Relaxed surfaces of Fe2SSe3 (P21)

Miller indices refer to the conventional cell with roughly a = 7.0 Å, b = 4.7 Å, c = 6.7 Å, beta = 121.9°. A slab's termination, or an adsorbate's site, needn't be the most stable one. Unless it was free, the lattice is the bulk crystal's, which may come from another functional.

A (21-1) slab (16 Fe, 8 S and 24 Se atoms), relaxed in r2SCAN+rVV10 with the first 24 atoms held:
48
Lattice="8.1453 0 0 0.2858 8.1392 0 0 0 23.7987" pbc="T T F"
S 8.148 0.937 9.886
Se 3.065 2.018 9.903
Se 4.233 5.027 9.902
S 7.261 6.075 9.884
Fe 1.977 0.026 10.518
Fe 2.182 4.059 10.533
Fe 6.271 4.101 10.478
Fe 6.448 8.107 10.463
Se 5.242 2.059 11.092
Se 0.137 3.069 11.063
Se 1.246 6.13 11.07
Se 4.344 7.196 11.102
S 1.525 0.538 12.697
S 2.698 3.539 12.699
Se 5.76 4.62 12.717
Se 6.928 7.63 12.716
Fe 0.712 2.57 13.277
Fe 4.672 2.628 13.331
Fe 0.821 6.703 13.292
Fe 4.877 6.662 13.346
Se 3.655 0.593 13.884
Se 6.753 1.659 13.915
Se 7.937 4.661 13.906
Se 2.832 5.671 13.877
Se 1.435 2.334 7.1
Se 0.528 7.463 7.097
S 4.459 3.41 7.212
S 5.678 6.335 7.212
Fe 3.504 1.539 7.771
Fe 3.781 5.439 7.77
Fe 7.644 1.352 7.879
Fe 7.616 5.572 7.874
Se 5.504 0.416 8.157
Se 6.651 3.437 8.181
Se 1.581 4.549 8.2
Se 2.777 7.539 8.171
Se 1.24 2.144 15.62
S 4.259 3.195 15.568
S 5.454 6.177 15.56
Se 0.365 7.277 15.611
Fe 3.303 1.152 15.999
Fe 7.249 1.204 16.031
Fe 3.405 5.235 15.977
Fe 7.43 5.203 16.005
Se 5.303 0.214 16.685
Se 6.401 3.265 16.683
Se 1.371 4.353 16.73
Se 2.606 7.319 16.728

A (001) slab (8 Fe, 4 S and 12 Se atoms), relaxed in r2SCAN+rVV10:
24
Lattice="4.6853 0 0 0 7.0373 0 0 0 24.1173" pbc="T T F"
Se 2.253 2.635 6.995
Se 2.102 6.175 7.087
Fe 3.492 4.456 7.9
Fe 3.45 0.833 7.987
Se 0.209 2.641 8.478
S 0.132 6.163 8.565
S 2.497 0.878 9.904
Se 2.527 4.399 9.903
Fe 1.21 2.6 10.611
Fe 1.177 6.194 10.588
Se 4.478 0.89 11.352
Se 4.529 4.387 11.385
Se 2.186 6.168 12.732
Se 2.136 2.628 12.765
Fe 3.552 0.917 13.507
Fe 3.519 4.36 13.53
S 0.154 2.639 14.213
Se 0.184 6.156 14.214
Se 2.552 0.876 15.639
S 2.475 4.391 15.553
Fe 1.108 2.684 16.13
Fe 1.15 6.098 16.217
Se 4.445 4.379 17.031
Se 4.596 0.883 17.123

A (11-2) slab (16 Fe, 8 S and 24 Se atoms), relaxed in r2SCAN+rVV10 with the first 18 atoms held:
48
Lattice="8.1442 0 0 -0.3439 8.4473 0 0 0 24.9215" pbc="T T F"
Se 2.033 5.171 10.507
Se 6.02 0.709 10.711
Fe 2.511 2.983 11.186
Fe 6.521 2.967 11.15
Se 7.079 5.204 11.507
Se 2.971 0.752 11.771
Se 0.456 8.002 11.853
S 4.513 3.597 12.046
Fe 5.01 5.793 12.429
Fe 0.971 5.781 12.493
Se 5.559 8.054 12.93
S 1.473 3.637 13.112
Se 7.482 2.463 13.218
Se 2.981 6.448 13.422
Fe 3.826 0.258 13.862
Fe 7.96 0.274 13.897
Se 4.384 2.495 14.218
Se -0.068 6.491 14.482
Se 0.237 3.976 7.371
Se 3.182 5.311 7.498
S 7.206 0.508 7.699
Se 4.739 7.981 7.663
Fe 7.406 2.444 8.54
Fe 1.182 5.691 8.501
Fe 5.097 5.847 8.637
Se 1.614 7.983 8.628
Se 3.433 2.248 9.076
Se 5.529 3.559 9.078
S 7.212 6.349 9.333
Fe 8.028 0.096 9.725
Fe 4.041 0.018 9.802
Se 0.503 2.317 10.328
S 4.159 6.401 10.454
Se 5.891 5.249 14.527
S 1.771 0.9 14.82
Fe 2.328 3.07 15.13
Fe 6.426 3.08 15.202
Se 2.884 5.287 15.693
S 6.86 0.955 15.772
Se 4.39 8.134 15.972
Se 0.304 3.702 16.206
Fe 0.082 8.204 16.218
Fe 5.034 5.968 16.427
Fe 0.764 5.875 16.523
Se 3.255 2.593 17.234
Se 5.35 3.728 17.302
S 6.943 6.591 17.284
Se 1.683 7.649 17.64

A (110) slab (12 Fe, 6 S and 18 Se atoms), relaxed in r2SCAN+rVV10 with the first 12 atoms held:
36
Lattice="6.6629 0 0 -2.9452 7.593 0 0 0 24.1245" pbc="T T F"
Se 5.336 2.78 10.757
Se 1.969 3.042 11.065
Fe 1.597 0.722 11.152
Fe 0.183 4.504 11.194
Se -1.618 5.99 11.217
Se 1.749 6.227 11.545
Se 3.431 0.473 12.63
S 0.107 0.676 12.882
Fe 5.066 2.163 12.999
Fe 3.535 6.003 12.996
Se 3.232 3.657 13.11
S -0.107 3.854 13.368
Se 3.009 6.866 6.945
Se 1.934 0.071 7.36
Se 5.061 3.055 7.396
Fe 0.091 1.474 7.722
Fe -1.653 5.45 7.707
Se 1.645 3.264 7.773
Se 0.441 5.133 8.876
Se 3.267 0.753 9.343
Fe 3.526 3.15 9.265
S 3.749 5.339 9.345
Fe 2.189 6.857 9.323
S -0.106 0.915 9.732
Se -1.311 5.676 14.402
Se 1.998 5.942 14.83
Se 1.339 1.315 14.86
Fe 1.62 3.606 14.852
Fe 0.143 7.392 14.898
Se 4.658 1.566 15.265
Se 3.468 3.413 16.404
Fe -0.164 1.337 16.506
S 0.087 3.504 16.583
Fe -1.451 5.107 16.552
Se 3.35 6.64 16.866
S -0.286 6.824 16.98

A (20-1) slab (36 Fe, 18 S and 54 Se atoms), relaxed in r2SCAN+rVV10:
108
Lattice="11.3145 0 0 0 14.0558 0 0 0 26.5233" pbc="T T F"
Se 3.422 0.222 7.284
Se 9.065 0.252 7.301
Se 5.062 2.138 7.337
S 10.761 2.101 7.433
Fe 7.035 1.133 7.798
Fe 1.368 1.193 7.753
Se 7.865 2.826 8.835
Se 0.598 13.563 8.843
Se 2.268 2.796 8.874
Fe 10.034 3.523 8.95
Se 2.174 11.672 8.935
S 6.234 13.674 8.913
Se 0.709 4.687 8.964
Se 7.695 11.786 8.957
Fe 4.215 12.844 9.025
Fe 9.758 12.826 8.966
Fe 4.438 3.522 9.129
S 6.321 4.613 9.079
Fe 7.007 1.156 10.446
Fe 1.401 1.144 10.476
Se 9.131 0.139 10.6
Se 3.502 0.17 10.601
S 5.021 2.17 10.606
Se 10.665 2.188 10.608
Se 9.197 5.03 10.565
Se 3.558 5.109 10.579
S 4.941 11.441 10.636
Se 10.588 11.377 10.597
Fe 6.986 5.841 10.745
Se 10.727 6.958 10.683
Se 3.499 9.519 10.661
Se 9.043 9.486 10.688
S 5.07 6.879 10.791
Fe 1.429 10.513 10.814
Fe 7.023 10.597 10.794
Fe 1.359 5.83 10.851
Fe 4.28 3.479 12.248
Se 2.13 2.548 12.275
Se 7.841 2.524 12.304
Fe 4.227 12.855 12.317
S 0.657 13.897 12.303
Se 6.322 13.872 12.311
Fe 9.989 3.551 12.372
Se 6.356 4.504 12.406
S 0.671 4.565 12.404
Fe 4.258 8.188 12.447
Se 2.104 11.915 12.398
Fe 9.949 12.873 12.385
Se 7.839 7.215 12.454
Se 2.121 7.29 12.459
Fe 9.957 8.213 12.517
S 0.649 9.222 12.466
Se 6.323 9.19 12.48
Se 7.815 11.872 12.452
Fe 1.357 1.185 14.006
Se 4.992 2.162 14.044
Se 3.476 0.187 14.069
Se 9.194 0.262 14.064
Fe 7.056 1.16 14.076
S 10.665 2.194 14.057
Se 3.499 4.844 14.071
Se 9.211 4.887 14.126
Fe 1.366 5.845 14.138
Se 4.959 11.532 14.117
S 10.644 11.593 14.12
Fe 7.088 5.827 14.206
Se 4.992 6.844 14.212
S 10.658 6.869 14.22
Se 3.473 9.552 14.219
Se 9.184 9.576 14.248
Fe 1.325 10.579 14.151
Fe 7.035 10.507 14.276
Fe 9.886 3.485 15.709
Fe 4.291 3.569 15.729
Fe 9.955 12.858 15.672
S 6.245 13.907 15.732
Se 2.271 2.458 15.835
Fe 4.329 12.869 15.779
Se 0.588 13.985 15.84
Se 7.815 2.491 15.862
Se 0.727 4.349 15.926
S 6.373 4.413 15.887
Se 2.183 7.167 15.924
Se 7.812 7.198 15.922
Se 0.649 9.216 15.915
S 6.294 9.198 15.918
Se 7.756 12.137 15.944
Fe 9.914 8.172 16.047
Se 2.117 12.058 15.959
Fe 4.308 8.184 16.077
Fe 6.877 10.55 17.395
S 4.994 11.641 17.445
Fe 7.1 5.816 17.498
Se 9.141 4.644 17.589
Se 3.619 4.758 17.567
Fe 1.557 5.798 17.558
S 5.081 6.646 17.61
Se 9.047 9.824 17.65
Fe 1.281 10.551 17.574
Se 10.605 11.715 17.559
Se 10.717 6.535 17.681
Se 3.45 9.854 17.689
Fe 4.28 8.16 18.725
Fe 9.947 8.221 18.771
S 0.554 9.129 19.091
Se 7.893 7.25 19.239
Se 2.25 7.28 19.222
Se 6.253 9.166 19.186
